Relaxed crystal structures

Hf2Mn3Ge (R-3m), relaxed in r2SCAN:
{"group": "R-3m", "cell": {"a": 5.079, "c": 12.687}, "sites": [["Ge", "3a", 0, 0, 0], ["Hf", "6c", 0, 0, 0.377], ["Mn", "9d", 0.5, 0, 0.5]]}

Mn4Ge (I4/m), relaxed in r2SCAN:
{"group": "I4/m", "cell": {"a": 5.979, "c": 3.981}, "sites": [["Ge", "2a", 0, 0, 0], ["Mn", "8h", 0.2011, 0.3884, 0]]}

Mn7Ge (Imm2), relaxed in r2SCAN:
{"group": "Imm2", "cell": {"a": 5.426, "b": 5.525, "c": 7.485}, "sites": [["Mn", "2a", 0, 0, 0], ["Mn", "2a", 0, 0, 0.474], ["Mn", "2b", 0, 0.5, 0.0032], ["Mn", "8e", 0.241, 0.2485, 0.7386], ["Ge", "2b", 0, 0.5, 0.4884]]}

Mn2Ge (P63/mmc), relaxed in r2SCAN:
{"group": "P6_3/mmc", "cell": {"a": 4.326, "c": 5.338}, "sites": [["Mn", "2a", 0, 0, 0], ["Mn", "2d", "1/3", "2/3", 0.75], ["Ge", "2c", "1/3", "2/3", 0.25]]}

HfMn4 (I4/m), relaxed in r2SCAN:
{"group": "I4/m", "cell": {"a": 6.34, "c": 3.934}, "sites": [["Hf", "2a", 0, 0, 0], ["Mn", "8h", 0.1936, 0.4089, 0]]}

Mn3Ge (I4/mmm), relaxed in r2SCAN:
{"group": "I4/mmm", "cell": {"a": 3.754, "c": 7.286}, "sites": [["Mn", "2a", 0, 0, 0], ["Mn", "4d", 0, 0.5, 0.25], ["Ge", "2b", 0, 0, 0.5]]}
